Relaxed structures: P63/mmc MoS2(0001) on P4/nmm NdOCl(001)

9 cells of MoS2(0001) on 5 of NdOCl(001), with [1-100] along [110]; the film is strained by +3.7% and −0.2% in the plane and −0.3% along its normal. The learned potential PET-MAD placed the film on the substrate, for up to three pairs of terminations. DFT then relaxed up to 6 Å on each side of the interface, with the rest of the substrate held and the rest of the film rigid, and the same atoms of each slab alone.

The interface (30 Cl, 36 Mo, 30 Nd, 30 O and 72 S atoms), relaxed in r2SCAN+rVV10:
198
Lattice="4.0312 4.0312 0 -12.0936 8.0624 0 0 0 57.6" pbc="T T F"
Cl -6.047 4.033 7.029
Cl -2.016 4.033 7.029
Cl 2.015 4.033 7.029
Cl -10.078 8.064 7.029
Cl -6.047 8.064 7.029
Nd 0.002 2.016 8.467
Nd -8.06 6.047 8.467
Nd -4.029 6.047 8.467
Nd 0.002 6.047 8.467
Nd -8.06 10.078 8.467
O -2.011 2.016 9.71
O -4.026 4.032 9.712
O 0.005 4.032 9.712
O -6.042 6.048 9.71
O -2.011 6.048 9.71
O -12.089 8.064 9.712
O -8.057 8.064 9.712
O -4.026 8.064 9.712
O -10.073 10.079 9.71
O -6.042 10.079 9.71
Nd -6.044 4.033 10.949
Nd -2.013 4.033 10.949
Nd 2.018 4.033 10.949
Nd -10.075 8.064 10.949
Nd -6.044 8.064 10.949
Cl 0 2.016 12.341
Cl -8.062 6.047 12.341
Cl -4.031 6.047 12.341
Cl 0 6.047 12.341
Cl -8.062 10.078 12.341
Cl -6.047 4.031 14.074
Cl -2.016 4.031 14.074
Cl 2.016 4.031 14.074
Cl -10.078 8.062 14.074
Cl -6.047 8.062 14.074
Nd 0 2.016 15.404
Nd -8.062 6.047 15.404
Nd -4.031 6.047 15.404
Nd 0 6.047 15.404
Nd -8.062 10.078 15.404
O 0 0 16.59
O -2.016 2.016 16.59
O 2.016 2.016 16.59
O -4.031 4.031 16.59
O 0 4.031 16.59
O -6.047 6.047 16.59
O -2.016 6.047 16.59
O -8.062 8.062 16.59
O -4.031 8.062 16.59
O -6.047 10.078 16.59
Nd -6.047 4.031 17.776
Nd -2.016 4.031 17.776
Nd 2.016 4.031 17.776
Nd -10.078 8.062 17.776
Nd -6.047 8.062 17.776
Cl 0 2.016 19.106
Cl -8.062 6.047 19.106
Cl -4.031 6.047 19.106
Cl 0 6.047 19.106
Cl -8.062 10.078 19.106
Cl -6.047 4.031 20.839
Cl -2.016 4.031 20.839
Cl 2.016 4.031 20.839
Cl -10.078 8.062 20.839
Cl -6.047 8.062 20.839
Nd 0.001 2.014 22.18
Nd -8.065 6.044 22.178
Nd -4.03 6.047 22.176
Nd -0.001 6.043 22.178
Nd -8.062 10.077 22.18
O -2.016 2.014 23.357
O 2.015 2.014 23.363
O -4.032 4.03 23.353
O 0 4.029 23.364
O 4.031 4.03 23.363
O -6.047 6.045 23.353
O -2.016 6.045 23.363
O -8.063 8.061 23.358
O -4.032 8.061 23.363
O -6.047 10.076 23.364
Nd -6.044 4.033 24.545
Nd -2.019 4.027 24.547
Nd -6.049 8.058 24.547
Nd 2.016 4.031 24.55
Nd -10.077 8.062 24.55
Cl -0.009 2.004 25.937
Cl -4.056 6.019 25.936
Cl -8.045 6.064 25.934
Cl 0.018 6.062 25.933
Cl -8.073 10.067 25.937
S -1.708 1.649 29.055
S 1.444 2.553 29.059
S -3.94 3.894 29.061
S -0.813 4.778 29.059
S -6.176 6.13 29.061
S -3.033 7.037 29.07
S -8.42 8.361 29.055
S -5.291 9.257 29.059
S -7.516 11.514 29.059
Mo -0.365 2.984 30.593
Mo 2.775 3.887 30.596
Mo -5.733 4.337 30.605
Mo -2.604 5.226 30.6
Mo 0.53 6.122 30.594
Mo -7.979 6.568 30.594
Mo -4.843 7.465 30.6
Mo -10.214 8.813 30.596
Mo -7.086 9.705 30.593
S -1.701 1.651 32.133
S 1.436 2.549 32.133
S -3.936 3.888 32.139
S -0.804 4.782 32.133
S -6.181 6.134 32.139
S -3.043 7.027 32.139
S -8.418 8.368 32.133
S -5.288 9.266 32.133
S -7.521 11.506 32.133
S -0.385 2.967 35.232
S 2.75 3.863 35.232
S -5.76 4.311 35.232
S -2.624 5.206 35.232
S 0.511 6.102 35.232
S -7.999 6.55 35.232
S -4.864 7.446 35.232
S -10.239 8.79 35.232
S -7.104 9.685 35.232
Mo -1.722 1.629 36.774
Mo 1.413 2.525 36.774
Mo -3.962 3.869 36.774
Mo -0.827 4.764 36.774
Mo -6.201 6.108 36.774
Mo -3.066 7.004 36.774
Mo -8.441 8.348 36.774
Mo -5.306 9.243 36.774
Mo -7.545 11.483 36.774
S -0.386 2.966 38.317
S 2.75 3.861 38.317
S -5.76 4.309 38.317
S -2.625 5.205 38.317
S 0.51 6.101 38.317
S -8 6.549 38.317
S -4.865 7.445 38.317
S -10.239 8.788 38.317
S -7.104 9.684 38.317
S -1.726 1.63 41.412
S 1.409 2.526 41.412
S -3.965 3.869 41.412
S -0.83 4.765 41.412
S -6.205 6.109 41.412
S -3.07 7.005 41.412
S -8.445 8.348 41.412
S -5.309 9.244 41.412
S -7.549 11.484 41.412
Mo -0.388 2.968 42.954
Mo 2.747 3.864 42.954
Mo -5.763 4.311 42.954
Mo -2.628 5.207 42.954
Mo 0.508 6.103 42.954
Mo -8.003 6.551 42.954
Mo -4.867 7.447 42.954
Mo -10.242 8.791 42.954
Mo -7.107 9.686 42.954
S -1.725 1.63 44.496
S 1.41 2.526 44.496
S -3.964 3.869 44.496
S -0.829 4.765 44.496
S -6.204 6.109 44.496
S -3.069 7.005 44.496
S -8.444 8.348 44.496
S -5.308 9.244 44.496
S -7.548 11.484 44.496
S -0.384 2.971 47.546
S 2.751 3.867 47.546
S -5.759 4.315 47.546
S -2.624 5.211 47.546
S 0.512 6.106 47.546
S -7.999 6.554 47.546
S -4.863 7.45 47.546
S -10.238 8.794 47.546
S -7.103 9.69 47.546
Mo -1.721 1.633 49.088
Mo 1.414 2.528 49.088
Mo -3.96 3.872 49.088
Mo -0.825 4.768 49.088
Mo -6.2 6.112 49.088
Mo -3.065 7.008 49.088
Mo -8.439 8.351 49.088
Mo -5.304 9.247 49.088
Mo -7.544 11.487 49.088
S -0.383 2.97 50.63
S 2.752 3.865 50.63
S -5.758 4.313 50.63
S -2.623 5.209 50.63
S 0.513 6.105 50.63
S -7.998 6.553 50.63
S -4.862 7.449 50.63
S -10.237 8.792 50.63
S -7.102 9.688 50.63

The strained slab of P63/mmc MoS2(0001) alone (36 Mo and 72 S atoms), relaxed in r2SCAN+rVV10:
108
Lattice="4.0312 4.0312 0 -12.0936 8.0624 0 0 0 34.56" pbc="T T F"
S -1.703 1.651 6.503
S 1.433 2.546 6.503
S -3.942 3.89 6.503
S -0.807 4.786 6.503
S -6.181 6.13 6.503
S -3.046 7.025 6.503
S -8.421 8.369 6.503
S -5.286 9.265 6.503
S -7.525 11.505 6.503
Mo -0.365 2.988 8.04
Mo 2.77 3.883 8.04
Mo -5.74 4.331 8.04
Mo -2.605 5.227 8.04
Mo 0.53 6.123 8.04
Mo -7.98 6.571 8.04
Mo -4.844 7.467 8.04
Mo -10.219 8.81 8.04
Mo -7.084 9.706 8.04
S -1.702 1.651 9.578
S 1.434 2.547 9.577
S -3.941 3.89 9.578
S -0.806 4.786 9.578
S -6.181 6.13 9.578
S -3.046 7.026 9.578
S -8.42 8.37 9.577
S -5.285 9.265 9.578
S -7.524 11.505 9.577
S -0.367 2.982 12.648
S 2.768 3.877 12.648
S -5.742 4.325 12.648
S -2.607 5.221 12.648
S 0.529 6.117 12.648
S -7.981 6.565 12.648
S -4.846 7.461 12.648
S -10.221 8.804 12.648
S -7.086 9.7 12.648
Mo -1.704 1.644 14.19
Mo 1.431 2.54 14.19
Mo -3.944 3.883 14.19
Mo -0.809 4.779 14.19
Mo -6.184 6.123 14.19
Mo -3.048 7.019 14.19
Mo -8.423 8.363 14.19
Mo -5.288 9.258 14.19
Mo -7.527 11.498 14.19
S -0.368 2.98 15.733
S 2.768 3.876 15.733
S -5.742 4.324 15.733
S -2.607 5.22 15.733
S 0.528 6.116 15.733
S -7.982 6.564 15.733
S -4.847 7.459 15.733
S -10.222 8.803 15.733
S -7.086 9.699 15.733
S -1.708 1.645 18.828
S 1.427 2.54 18.828
S -3.948 3.884 18.828
S -0.812 4.78 18.828
S -6.187 6.124 18.828
S -3.052 7.019 18.828
S -8.427 8.363 18.828
S -5.291 9.259 18.828
S -7.531 11.498 18.828
Mo -0.37 2.982 20.37
Mo 2.765 3.878 20.37
Mo -5.745 4.326 20.37
Mo -2.61 5.222 20.37
Mo 0.526 6.118 20.37
Mo -7.985 6.566 20.37
Mo -4.849 7.462 20.37
Mo -10.224 8.805 20.37
Mo -7.089 9.701 20.37
S -1.707 1.644 21.912
S 1.428 2.54 21.912
S -3.946 3.884 21.912
S -0.811 4.78 21.912
S -6.186 6.123 21.912
S -3.051 7.019 21.912
S -8.426 8.363 21.912
S -5.29 9.259 21.912
S -7.53 11.498 21.912
S -0.366 2.986 24.962
S 2.769 3.882 24.962
S -5.741 4.33 24.962
S -2.606 5.226 24.962
S 0.53 6.121 24.962
S -7.981 6.569 24.962
S -4.845 7.465 24.962
S -10.22 8.809 24.962
S -7.085 9.705 24.962
Mo -1.703 1.647 26.504
Mo 1.432 2.543 26.504
Mo -3.942 3.887 26.504
Mo -0.807 4.783 26.504
Mo -6.182 6.126 26.504
Mo -3.047 7.022 26.504
Mo -8.422 8.366 26.504
Mo -5.286 9.262 26.504
Mo -7.526 11.501 26.504
S -0.365 2.984 28.046
S 2.77 3.88 28.046
S -5.74 4.328 28.046
S -2.605 5.224 28.046
S 0.531 6.12 28.046
S -7.98 6.568 28.046
S -4.844 7.463 28.046
S -10.219 8.807 28.046
S -7.084 9.703 28.046
